Relaxed structures from a DFT study of an N vacancy near the interface of Si3N4 on the polar faces of GaN

They can include metastable forms and reference structures, such as a clean host or a free molecule. Learned potentials proposed many of the starting structures, and made any amorphous part.

A periodic cell (Ga75H21N145Si50, charge +1), relaxed in r2SCAN:
291
Lattice="11.4786 0 0 -0.4415 11.4701 0 -0.2932 -0.2245 23.9293" pbc="T T T"
H 7.254 10.297 0.02
N 10.16 1.231 0.443
N 0.033 6.63 0.541
N 9.184 4.405 0.684
N 1.686 0.432 0.843
N 6.994 1.965 0.8
N 3.84 2.713 0.839
N 0.763 3.567 0.836
N 6.133 4.981 0.765
N 2.167 8.857 0.835
N 10.539 9.635 0.787
N 4.305 11.089 0.778
N 3.057 5.776 0.868
N 8.305 7.355 0.928
N 5.265 8.078 0.899
N 7.42 10.402 1.01
Ga 8.739 2.499 1.253
Ga 9.233 10.972 1.32
Ga 6.531 0.271 1.447
Ga 0.403 1.679 1.36
Ga 5.693 3.171 1.41
Ga 10.951 4.874 1.42
Ga 4.752 6.261 1.418
Ga 1.784 7.029 1.368
Ga 10.135 7.84 1.351
Ga 0.841 10.183 1.39
Ga 3.373 0.9 1.454
Ga 2.584 4.085 1.467
Ga 7.847 5.56 1.462
Ga 3.917 9.338 1.495
Ga 7 8.614 1.562
N 0.355 1.74 3.341
N 8.797 2.504 3.274
N 10.966 4.832 3.343
N 10.105 7.846 3.316
N 9.22 10.936 3.302
N 6.533 0.194 3.403
N 3.472 0.946 3.407
N 5.654 3.259 3.371
N 2.568 4.001 3.411
N 7.875 5.549 3.385
N 4.814 6.315 3.39
N 1.69 7.089 3.356
N 3.907 9.362 3.416
N 0.813 10.122 3.367
N 7.003 8.611 3.468
Ga 1.68 0.448 3.989
Ga 10.091 1.234 3.994
Ga 7.012 1.994 3.957
Ga 3.9 2.733 4.026
Ga 0.8 3.509 3.999
Ga 9.21 4.267 3.986
Ga 6.102 5.028 4.021
Ga 3.021 5.806 3.984
Ga -0.054 6.601 4.02
Ga 8.351 7.334 4.02
Ga 2.119 8.861 4.026
Ga 10.529 9.645 3.979
Ga 7.456 10.426 4.01
Ga 5.229 8.083 4.059
Ga 4.343 11.156 4.055
N 7.006 1.985 5.933
N 9.214 4.274 5.944
N 10.526 9.643 5.945
N 1.683 0.452 5.968
N 10.091 1.218 5.964
N 3.899 2.74 5.98
N 0.804 3.509 5.96
N 6.115 5.031 5.967
N 3.016 5.805 5.954
N -0.07 6.582 5.972
N 8.342 7.343 5.966
N 5.226 8.095 5.998
N 2.123 8.873 5.982
N 7.455 10.411 5.969
N 4.34 11.158 6.002
Ga 6.557 0.207 6.595
Ga 3.442 0.963 6.618
Ga 0.377 1.729 6.623
Ga 8.761 2.489 6.584
Ga 5.671 3.24 6.587
Ga 2.574 4.021 6.596
Ga 10.979 4.79 6.598
Ga 7.883 5.553 6.569
Ga 4.78 6.297 6.595
Ga 1.705 7.083 6.602
Ga 10.101 7.876 6.607
Ga 7.004 8.621 6.582
Ga 3.891 9.37 6.609
Ga 0.801 10.148 6.63
Ga 9.217 10.906 6.619
N 8.758 2.491 8.543
N 5.664 3.233 8.544
N 7.879 5.568 8.516
N 4.783 6.285 8.546
N 6.998 8.621 8.536
N 6.544 0.192 8.562
N 3.439 0.962 8.579
N 0.386 1.724 8.603
N 2.575 4.015 8.559
N 10.992 4.796 8.563
N 1.703 7.085 8.556
N 10.105 7.902 8.567
N 3.886 9.355 8.553
N 0.8 10.143 8.618
N 9.219 10.897 8.593
Ga 9.202 4.293 9.122
Ga 6.121 5.014 9.147
Ga 8.341 7.356 9.136
Ga 5.227 8.079 9.13
Ga 10.085 1.222 9.197
Ga 6.99 1.976 9.183
Ga 3.894 2.746 9.209
Ga 0.834 3.509 9.236
Ga 3.01 5.795 9.19
Ga -0.069 6.608 9.165
Ga 2.13 8.859 9.222
Ga 7.44 10.399 9.187
Ga 4.314 11.141 9.168
Ga 1.702 0.441 9.285
Ga 10.535 9.658 9.318
N 10.062 1.235 11.141
N 9.197 4.333 11.054
N 6.135 4.981 11.106
N 3.003 5.795 11.14
N -0.085 6.646 11.112
N 8.355 7.377 11.073
N 5.237 8.043 11.07
N 4.271 11.094 11.109
N 6.991 1.96 11.156
N 3.892 2.752 11.169
N 0.828 3.519 11.241
N 2.141 8.833 11.185
N 7.425 10.396 11.159
N 1.712 0.422 11.277
N 10.535 9.704 11.427
Ga 10.963 4.848 11.633
Ga 6.469 0.156 11.708
Ga 8.769 2.556 11.691
Ga 7.864 5.607 11.681
Ga 4.793 6.25 11.697
Ga 6.983 8.594 11.678
Ga 3.93 9.286 11.736
Ga 5.662 3.212 11.769
Ga 1.686 7.05 11.791
Ga 3.489 0.963 11.859
Ga 0.347 1.705 11.859
Ga 2.604 4.045 11.918
Ga 10.068 7.868 11.897
Ga 9.113 11.006 11.887
Ga 0.932 10.104 12.023
H 3.791 1.13 13.449
H 0.195 1.517 13.396
N 6.092 -0.01 13.539
N 8.945 2.958 13.546
N 10.793 5.2 13.577
N 8.12 5.79 13.612
N 5.019 6.1 13.596
N 6.96 8.29 13.572
N 1.439 7.117 13.734
N 4.063 8.687 13.741
N 2.947 4.283 13.791
N 9.019 0 13.935
N 5.57 3.136 13.854
H -0.018 4.524 14.024
N 1.558 9.797 13.965
H 6.542 3.372 14.085
Si 9.159 4.564 14.083
Si 8.342 7.411 14.11
H 4.282 9.628 14.111
Si 5.479 7.608 14.193
Si 4.554 4.645 14.349
Si -0.137 6.765 14.26
H 0.443 2.656 14.435
Si 2.409 8.351 14.492
H 9.316 10.981 14.492
Si 5.565 1.323 14.557
Si 6.948 11.191 14.61
Si 8.824 1.72 14.71
N 0.541 3.413 15.119
N 7.24 1.385 15.261
Si 2.175 3.898 15.256
Si 0.903 10.598 15.256
N 1.515 0.806 15.498
N 9.208 4.333 15.745
N 10.676 10.628 15.671
N 3.363 2.732 15.837
N 8.525 7.925 15.774
N 4.645 0.447 15.897
N 10.095 1.832 15.9
N 5.719 7.645 15.899
N 6.587 10.183 15.911
N -0.388 6.804 15.978
N 4.707 4.827 16.077
Si 10.614 3.452 16.168
N 2.822 8.036 16.165
Si -0.109 0.794 16.276
Si 3.015 1.172 16.279
H 9.056 5.117 16.368
N 1.95 5.256 16.378
Si 7.055 8.61 16.415
Si 9.816 7.602 16.883
Si 4.396 7.92 16.903
N 1.304 10.026 16.892
Si 5.271 10.866 16.916
Si 4.534 3.336 16.975
H 6.42 2.059 17.055
Si 3.447 5.391 17.193
Si 0.507 5.74 17.152
Si -0.348 10.197 17.301
N 4.262 9.569 17.527
N 11.078 4.208 17.6
Si 2.524 9.162 17.606
N 5.69 2.354 17.709
H 6.813 6.034 17.814
N 2.588 1.351 17.923
N 10.311 8.914 17.929
N -0.141 0.313 17.994
N 9.394 6.436 18.049
N 4.07 6.69 18.092
N 7.116 8.763 18.128
N 6.858 0.118 18.162
N 3.487 3.998 18.185
H 2.061 0.604 18.349
N 0.604 6.75 18.565
H 8.733 2.136 18.678
Si 7.927 5.984 18.775
Si 2.671 2.728 18.936
Si 7.381 10.361 18.869
Si 10.065 3.88 19.05
Si 5.914 1.272 19.147
N 9.652 2.201 19.108
N 8.361 4.424 19.322
N 2.11 8.843 19.33
Si 10.37 0.681 19.419
Si 10.564 6.509 19.351
N 8.986 10.669 19.492
Si 10.112 9.292 19.641
Si 6.51 8.12 19.704
Si 4.282 6.27 19.821
N 4.98 -0.07 19.941
Si 1.605 7.264 19.937
N 1.296 3.023 19.961
N 3.819 2.296 20.112
N 10.933 4.979 20.059
N 5.429 4.896 20.157
N 7.504 6.853 20.226
N 2.564 5.856 20.258
N 9.897 7.762 20.298
N 4.902 7.919 20.256
N 6.646 9.748 20.3
N 6.408 2.472 20.359
Si 7.12 4.038 20.432
N 2.145 0.315 20.503
Si 1.126 4.649 20.611
N -0.025 9.884 20.588
Si 1.723 10.06 20.582
Si 3.78 0.735 20.793
Si 4.901 3.362 20.754
Si 4.785 9.732 20.796
N 10.992 0.93 21.132
Si 1.133 1.593 21.056
H -0.385 10.697 21.106
N 0.702 7.363 21.55
Si 8.697 7.362 21.462
H 0.163 8.228 21.512
N 3.143 9.872 21.669
Si 7.264 10.089 21.907
N 8.367 0.279 22.139
N 7.366 4.302 22.169
N 0.773 4.826 22.317
N 8.209 8.739 22.305
N 4.521 3.632 22.411
N 9.549 6.022 22.354
N 5.535 10.142 22.393
H 7.566 0.816 22.493
N 4.082 0.935 22.468
Si 9.804 1.254 22.502
N 1.679 2.298 22.536
N 10.123 3.03 22.516
H 5.496 6.117 22.562
Si -0.162 6.235 22.649
Si 8.971 4.392 22.837
Si 5.789 4.72 22.946
Si 3.432 2.401 23.047
Si 0.383 3.349 23.044
Si 4.057 10.822 22.957
H 1.931 8.632 23.743
H 10.178 9.396 23.695
H 7.958 7.281 23.846
H 5.011 7.906 23.808

A periodic cell (Ga75H21N145Si50, charge +2, net moment 1 μB), relaxed in r2SCAN:
291
Lattice="11.4786 0 0 -0.4415 11.4701 0 -0.2932 -0.2245 23.9293" pbc="T T T"
H 7.248 10.303 0.019
N 10.164 1.232 0.447
N 0.033 6.638 0.543
N 9.181 4.412 0.689
N 6.99 1.971 0.797
N 3.841 2.722 0.842
N 0.754 3.584 0.842
N 6.131 4.99 0.764
N 2.173 8.863 0.818
N 10.535 9.643 0.77
N 4.303 11.093 0.78
N 3.059 5.782 0.862
N 8.301 7.363 0.924
N 5.264 8.084 0.895
N 1.679 0.465 1.024
N 7.419 10.405 1.009
Ga 8.726 2.515 1.258
Ga 10.126 7.838 1.348
Ga 9.225 10.977 1.325
Ga 0.32 1.766 1.402
Ga 5.704 3.19 1.416
Ga 10.94 4.899 1.426
Ga 4.753 6.267 1.42
Ga 1.783 7.026 1.369
Ga 0.822 10.108 1.398
Ga 6.545 0.278 1.454
Ga 3.47 0.936 1.49
Ga 2.583 4.099 1.474
Ga 7.843 5.57 1.464
Ga 3.925 9.338 1.5
Ga 6.997 8.618 1.565
N 0.356 1.745 3.349
N 8.798 2.511 3.275
N 10.965 4.84 3.346
N 10.107 7.857 3.311
N 0.816 10.144 3.346
N 9.219 10.944 3.301
N 6.532 0.202 3.404
N 3.469 0.953 3.414
N 5.653 3.266 3.373
N 2.567 4.01 3.413
N 7.875 5.557 3.384
N 4.812 6.322 3.389
N 1.689 7.101 3.352
N 3.907 9.37 3.415
N 7.001 8.618 3.468
Ga 1.681 0.46 4.023
Ga 10.078 1.238 4.01
Ga 7.011 2.002 3.97
Ga 3.902 2.753 4.042
Ga 0.802 3.53 4.016
Ga 9.208 4.276 3.995
Ga 6.103 5.038 4.029
Ga 3.022 5.818 3.994
Ga -0.055 6.611 4.027
Ga 8.35 7.341 4.026
Ga 2.126 8.865 4.032
Ga 10.52 9.652 3.984
Ga 7.453 10.429 4.019
Ga 5.231 8.086 4.067
Ga 4.351 11.155 4.07
N 7.005 1.99 5.936
N 9.213 4.28 5.947
N 10.529 9.651 5.94
N 1.683 0.458 5.976
N 10.091 1.223 5.967
N 3.898 2.746 5.984
N 0.803 3.514 5.964
N 6.114 5.037 5.97
N 3.014 5.812 5.956
N -0.071 6.588 5.972
N 8.343 7.349 5.967
N 5.224 8.101 5.999
N 2.12 8.883 5.978
N 7.455 10.417 5.971
N 4.339 11.165 6.005
Ga 6.559 0.212 6.608
Ga 3.445 0.97 6.635
Ga 0.374 1.737 6.64
Ga 8.76 2.496 6.595
Ga 5.673 3.247 6.599
Ga 2.574 4.028 6.609
Ga 10.976 4.797 6.608
Ga 7.882 5.56 6.578
Ga 4.78 6.303 6.605
Ga 1.703 7.089 6.611
Ga 10.1 7.882 6.615
Ga 7.003 8.627 6.591
Ga 3.89 9.375 6.619
Ga 0.799 10.152 6.647
Ga 9.216 10.91 6.629
N 8.758 2.494 8.547
N 5.663 3.237 8.549
N 7.879 5.572 8.52
N 6.998 8.625 8.54
N 6.544 0.195 8.567
N 3.438 0.966 8.585
N 0.385 1.728 8.608
N 2.574 4.018 8.564
N 10.991 4.8 8.566
N 4.782 6.289 8.55
N 1.703 7.09 8.558
N 10.105 7.908 8.569
N 3.885 9.359 8.556
N 0.799 10.146 8.623
N 9.219 10.901 8.595
Ga 9.202 4.297 9.131
Ga 8.341 7.36 9.145
Ga 5.227 8.082 9.139
Ga 10.084 1.225 9.207
Ga 6.989 1.98 9.193
Ga 3.894 2.75 9.221
Ga 0.833 3.513 9.247
Ga 6.121 5.018 9.157
Ga 3.009 5.799 9.199
Ga -0.07 6.613 9.174
Ga 2.13 8.863 9.233
Ga 7.439 10.402 9.196
Ga 4.314 11.143 9.18
Ga 1.702 0.444 9.298
Ga 10.533 9.662 9.332
N 10.062 1.236 11.148
N 9.197 4.334 11.059
N 6.135 4.982 11.112
N 3.002 5.797 11.146
N -0.085 6.648 11.117
N 8.354 7.378 11.078
N 5.237 8.044 11.076
N 4.271 11.095 11.116
N 6.99 1.961 11.162
N 3.891 2.754 11.176
N 0.828 3.521 11.247
N 2.141 8.834 11.191
N 7.425 10.398 11.165
N 1.711 0.423 11.283
N 10.534 9.705 11.431
Ga 10.962 4.849 11.641
Ga 6.469 0.158 11.717
Ga 8.768 2.557 11.7
Ga 7.864 5.609 11.689
Ga 4.793 6.251 11.706
Ga 6.982 8.595 11.686
Ga 3.931 9.287 11.746
Ga 5.662 3.214 11.779
Ga 1.685 7.051 11.798
Ga 3.488 0.964 11.869
Ga 0.346 1.706 11.867
Ga 2.604 4.047 11.926
Ga 10.067 7.869 11.907
Ga 9.111 11.008 11.897
Ga 0.931 10.105 12.03
H 0.196 1.518 13.403
N 6.09 -0.011 13.547
H 3.784 1.128 13.456
N 8.944 2.957 13.554
N 10.794 5.198 13.583
N 8.12 5.789 13.618
N 5.019 6.098 13.604
N 6.96 8.29 13.579
N 1.44 7.115 13.741
N 4.064 8.687 13.747
N 2.948 4.28 13.799
N 9.018 -0.002 13.94
N 5.57 3.134 13.862
H -0.018 4.522 14.03
N 1.559 9.796 13.969
H 6.543 3.37 14.093
Si 9.158 4.563 14.091
Si 8.342 7.41 14.115
H 4.283 9.627 14.117
Si 5.479 7.606 14.2
Si -0.134 6.761 14.267
H 0.442 2.655 14.441
Si 4.555 4.643 14.357
Si 2.41 8.35 14.497
H 9.315 10.979 14.497
Si 5.568 1.323 14.566
Si 6.948 11.188 14.616
Si 8.823 1.718 14.717
N 0.541 3.41 15.127
N 7.24 1.381 15.27
Si 2.176 3.894 15.263
Si 0.903 10.596 15.26
N 1.515 0.804 15.506
N 10.675 10.625 15.675
N 3.363 2.729 15.848
N 9.209 4.332 15.753
N 8.526 7.921 15.78
N 4.645 0.445 15.906
N 10.093 1.83 15.909
N 5.719 7.641 15.906
N 6.588 10.179 15.918
N -0.386 6.8 15.985
N 4.708 4.824 16.087
Si 10.614 3.448 16.174
N 2.823 8.034 16.172
Si -0.11 0.792 16.278
Si 3.015 1.169 16.287
H 9.055 5.115 16.375
N 1.952 5.251 16.386
Si 7.055 8.606 16.419
Si 9.816 7.597 16.886
Si 4.397 7.917 16.91
N 1.304 10.024 16.898
Si 5.27 10.862 16.92
Si 4.535 3.332 16.983
H 6.418 2.054 17.063
Si 3.447 5.386 17.201
Si 0.508 5.736 17.156
Si -0.349 10.191 17.302
N 4.263 9.565 17.537
N 11.08 4.202 17.61
Si 2.526 9.16 17.607
N 5.691 2.349 17.721
H 6.81 6.032 17.824
N 2.585 1.346 17.934
N 10.311 8.909 17.934
N -0.143 0.308 18
N 9.394 6.432 18.055
N 4.069 6.687 18.101
N 7.116 8.756 18.134
N 6.859 0.112 18.17
N 3.488 3.994 18.197
H 2.042 0.603 18.347
N 0.605 6.744 18.572
H 8.74 2.131 18.663
Si 7.927 5.981 18.78
Si 2.671 2.722 18.943
Si 7.381 10.353 18.872
N 9.647 2.196 19.12
Si 10.064 3.875 19.055
Si 5.921 1.266 19.152
N 8.361 4.421 19.33
N 2.113 8.838 19.335
Si 10.363 0.673 19.415
Si 10.564 6.503 19.354
N 8.985 10.661 19.501
Si 10.113 9.285 19.642
Si 6.51 8.115 19.706
Si 4.281 6.266 19.825
Si 1.606 7.258 19.938
N 4.982 -0.074 19.955
N 1.303 3.015 19.989
N 3.81 2.292 20.13
N 10.934 4.973 20.068
N 5.429 4.893 20.168
N 7.505 6.85 20.235
N 2.563 5.849 20.267
N 9.902 7.755 20.304
N 4.902 7.915 20.264
N 6.646 9.742 20.307
N 6.405 2.468 20.369
Si 7.117 4.035 20.434
N 2.142 0.306 20.515
Si 1.128 4.649 20.614
N -0.025 9.876 20.596
Si 1.722 10.05 20.582
Si 3.777 0.73 20.796
Si 4.9 3.359 20.755
Si 4.788 9.724 20.798
N 10.985 0.923 21.137
Si 1.125 1.58 21.059
H -0.388 10.692 21.106
Si 8.699 7.36 21.463
H 0.16 8.218 21.517
N 0.706 7.357 21.559
N 3.143 9.866 21.68
Si 7.269 10.083 21.909
N 8.364 0.278 22.149
N 7.36 4.303 22.174
N 0.779 4.814 22.325
N 8.22 8.739 22.314
N 4.515 3.632 22.416
N 9.551 6.019 22.361
N 5.54 10.135 22.403
H 7.558 0.817 22.489
N 4.068 0.927 22.481
Si 9.796 1.257 22.487
N 10.114 3.028 22.523
N 1.65 2.244 22.581
H 5.484 6.123 22.562
Si -0.159 6.229 22.646
Si 8.963 4.397 22.838
Si 5.784 4.728 22.941
Si 3.438 2.402 23.048
Si 0.365 3.344 23.046
Si 4.064 10.816 22.952
H 1.941 8.62 23.725
H 10.15 9.388 23.679
H 7.952 7.292 23.842
H 5.01 7.913 23.805

A periodic cell (Ga75H21N145Si50, charge +3), relaxed in r2SCAN:
291
Lattice="11.4786 0 0 -0.4415 11.4701 0 -0.2932 -0.2245 23.9293" pbc="T T T"
H 7.248 10.298 0.023
N 10.159 1.232 0.446
N 0.029 6.634 0.545
N 9.181 4.405 0.689
N 6.99 1.967 0.815
N 3.839 2.717 0.843
N 0.757 3.57 0.842
N 6.129 4.984 0.766
N 2.166 8.862 0.832
N 10.536 9.639 0.784
N 4.301 11.092 0.783
N 1.682 0.447 0.909
N 3.049 5.778 0.926
N 8.3 7.356 0.93
N 5.262 8.083 0.896
N 7.416 10.403 1.012
Ga 8.74 2.503 1.266
Ga 9.228 10.972 1.329
Ga 0.373 1.701 1.383
Ga 5.691 3.181 1.423
Ga 10.943 4.88 1.432
Ga 4.774 6.272 1.426
Ga 1.759 7.05 1.386
Ga 10.124 7.845 1.359
Ga 0.831 10.167 1.397
Ga 6.532 0.267 1.46
Ga 3.399 0.909 1.475
Ga 2.57 4.061 1.484
Ga 7.847 5.564 1.47
Ga 3.917 9.34 1.503
Ga 6.999 8.617 1.57
N 0.352 1.744 3.348
N 8.794 2.506 3.276
N 10.963 4.835 3.348
N 10.103 7.849 3.318
N 9.218 10.939 3.305
N 6.532 0.197 3.408
N 3.469 0.95 3.414
N 5.653 3.261 3.376
N 2.566 4.007 3.417
N 7.872 5.551 3.387
N 4.807 6.317 3.388
N 1.688 7.092 3.359
N 3.905 9.366 3.419
N 0.813 10.129 3.362
N 7 8.613 3.471
Ga 1.677 0.452 4.007
Ga 10.084 1.234 4.006
Ga 7.011 1.996 3.972
Ga 3.901 2.737 4.04
Ga 0.794 3.514 4.014
Ga 9.206 4.27 3.996
Ga 6.102 5.031 4.03
Ga 3.019 5.811 4.003
Ga -0.061 6.604 4.03
Ga 8.348 7.337 4.029
Ga 2.121 8.867 4.035
Ga 10.524 9.648 3.987
Ga 7.455 10.426 4.02
Ga 5.228 8.089 4.067
Ga 4.345 11.157 4.067
N 7.005 1.988 5.939
N 9.213 4.276 5.948
N 10.527 9.647 5.947
N 1.683 0.455 5.974
N 10.09 1.221 5.968
N 3.897 2.744 5.986
N 0.805 3.511 5.966
N 6.112 5.035 5.971
N 3.015 5.808 5.961
N -0.07 6.584 5.976
N 8.342 7.345 5.97
N 5.224 8.096 6.001
N 2.122 8.877 5.984
N 7.454 10.413 5.973
N 4.339 11.161 6.007
Ga 6.558 0.209 6.605
Ga 3.442 0.965 6.629
Ga 0.375 1.73 6.634
Ga 8.761 2.491 6.594
Ga 5.672 3.243 6.597
Ga 2.573 4.024 6.608
Ga 10.977 4.792 6.605
Ga 7.883 5.556 6.575
Ga 4.78 6.301 6.606
Ga 1.704 7.087 6.611
Ga 10.1 7.879 6.612
Ga 7.003 8.624 6.588
Ga 3.89 9.372 6.617
Ga 0.8 10.151 6.639
Ga 9.216 10.908 6.625
N 8.759 2.492 8.549
N 7.879 5.57 8.521
N 6.998 8.623 8.54
N 6.545 0.194 8.568
N 3.439 0.966 8.587
N 0.387 1.726 8.61
N 5.664 3.236 8.552
N 2.575 4.017 8.568
N 10.992 4.796 8.566
N 4.783 6.288 8.554
N 1.705 7.087 8.561
N 10.106 7.904 8.571
N 3.886 9.357 8.559
N 0.803 10.147 8.624
N 9.22 10.901 8.595
Ga 9.202 4.294 9.126
Ga 8.34 7.358 9.136
Ga 5.229 8.082 9.135
Ga 10.086 1.224 9.204
Ga 6.991 1.977 9.188
Ga 3.895 2.748 9.216
Ga 0.833 3.51 9.242
Ga 6.122 5.017 9.152
Ga 3.011 5.797 9.196
Ga -0.067 6.608 9.163
Ga 2.131 8.862 9.226
Ga 7.442 10.4 9.19
Ga 4.316 11.143 9.172
Ga 1.703 0.444 9.294
Ga 10.536 9.663 9.314
N 10.066 1.237 11.149
N 9.198 4.333 11.059
N 6.138 4.984 11.113
N -0.08 6.643 11.112
N 8.356 7.378 11.079
N 5.24 8.044 11.077
N 4.273 11.095 11.114
N 6.992 1.959 11.163
N 3.894 2.755 11.182
N 3.006 5.796 11.152
N 2.142 8.833 11.191
N 7.43 10.395 11.162
N 1.718 0.427 11.293
N 0.831 3.521 11.25
N 10.538 9.707 11.429
Ga 10.962 4.847 11.635
Ga 6.475 0.153 11.707
Ga 8.771 2.555 11.697
Ga 7.868 5.607 11.681
Ga 4.798 6.252 11.699
Ga 6.984 8.597 11.682
Ga 3.932 9.287 11.736
Ga 5.67 3.215 11.769
Ga 1.687 7.052 11.791
Ga 3.498 0.963 11.859
Ga 0.347 1.708 11.869
Ga 2.605 4.045 11.912
Ga 10.075 7.871 11.861
Ga 9.114 11.008 11.889
Ga 0.932 10.106 12.021
H 0.197 1.534 13.409
N 6.094 -0.031 13.538
H 3.848 1.147 13.462
N 8.94 2.959 13.554
N 10.789 5.202 13.582
N 8.118 5.791 13.617
N 5.016 6.1 13.606
N 6.958 8.29 13.581
N 1.437 7.111 13.742
N 4.061 8.685 13.748
N 2.956 4.283 13.812
N 9.019 0 13.939
N 5.573 3.138 13.864
H -0.022 4.528 14.023
N 1.555 9.79 13.97
H 6.548 3.365 14.093
Si 9.157 4.562 14.089
Si 8.329 7.406 14.126
H 4.281 9.629 14.109
Si 5.475 7.614 14.2
Si -0.148 6.768 14.265
H 0.441 2.666 14.444
Si 4.578 4.642 14.363
Si 5.557 1.311 14.532
Si 2.41 8.351 14.492
H 9.316 10.98 14.493
Si 6.95 11.186 14.61
Si 8.818 1.717 14.712
N 0.535 3.419 15.135
N 7.229 1.379 15.257
Si 2.16 3.914 15.278
Si 0.895 10.592 15.258
N 1.511 0.802 15.498
N 10.67 10.627 15.678
N 9.204 4.34 15.755
N 8.524 7.921 15.787
N 4.64 0.455 15.896
N 10.086 1.834 15.91
N 3.342 2.746 15.854
N 5.719 7.643 15.907
N 6.586 10.182 15.917
N -0.385 6.807 15.99
N 4.718 4.826 16.092
Si 10.604 3.453 16.179
N 2.825 8.035 16.173
Si -0.117 0.795 16.276
Si 3.009 1.168 16.274
H 9.049 5.126 16.371
N 1.955 5.265 16.397
Si 7.053 8.61 16.421
Si 9.816 7.603 16.891
Si 4.399 7.92 16.911
N 1.299 10.024 16.897
Si 5.273 10.873 16.912
Si 4.539 3.337 16.981
H 6.42 2.052 17.059
Si 3.455 5.394 17.206
Si 0.5 5.744 17.16
Si -0.352 10.197 17.305
N 4.254 9.575 17.523
N 11.076 4.211 17.613
Si 2.518 9.163 17.61
N 5.679 2.333 17.711
H 6.814 6.034 17.825
N 2.58 1.352 17.921
N 10.31 8.914 17.94
N -0.141 0.314 18.001
N 9.398 6.442 18.066
N 4.074 6.694 18.104
N 7.112 8.762 18.135
N 6.851 0.114 18.168
N 3.491 3.996 18.192
H 2.005 0.622 18.317
N 0.605 6.746 18.58
H 8.741 2.136 18.672
Si 7.93 5.982 18.781
Si 2.672 2.721 18.941
Si 7.379 10.36 18.875
N 9.651 2.201 19.12
Si 10.066 3.877 19.06
Si 5.907 1.261 19.155
N 8.368 4.427 19.336
N 2.112 8.842 19.335
Si 10.368 0.682 19.424
Si 10.568 6.51 19.366
N 8.984 10.67 19.499
Si 10.109 9.299 19.643
Si 6.513 8.125 19.708
Si 4.287 6.273 19.829
Si 1.61 7.263 19.941
N 4.981 -0.08 19.954
N 1.309 3.021 19.98
N 3.832 2.286 20.104
N 10.946 4.978 20.071
N 5.434 4.897 20.159
N 7.512 6.86 20.235
N 2.569 5.856 20.269
N 9.893 7.766 20.312
N 4.906 7.918 20.266
N 6.648 9.749 20.309
N 6.408 2.473 20.353
Si 7.126 4.036 20.439
N 2.145 0.312 20.504
Si 1.143 4.65 20.623
N -0.027 9.878 20.599
Si 1.722 10.057 20.586
Si 3.779 0.731 20.797
Si 4.899 3.364 20.753
Si 4.786 9.726 20.807
N 10.99 0.925 21.139
Si 1.129 1.584 21.062
H -0.391 10.685 21.125
N 0.689 7.359 21.547
Si 8.694 7.362 21.482
H 0.165 8.234 21.521
N 3.139 9.867 21.678
Si 7.264 10.092 21.916
N 8.362 0.283 22.144
N 7.364 4.298 22.174
N 0.782 4.824 22.33
N 8.207 8.741 22.319
N 4.514 3.633 22.41
N 9.55 6.016 22.359
N 5.534 10.141 22.401
H 7.559 0.821 22.492
N 4.081 0.933 22.473
Si 9.801 1.254 22.507
N 10.123 3.03 22.519
N 1.671 2.28 22.553
H 5.49 6.116 22.559
Si -0.165 6.232 22.659
Si 8.968 4.389 22.846
Si 5.787 4.722 22.947
Si 4.057 10.821 22.964
Si 3.434 2.398 23.052
Si 0.374 3.344 23.05
H 1.932 8.632 23.739
H 10.168 9.396 23.693
H 7.948 7.285 23.849
H 5.012 7.914 23.806
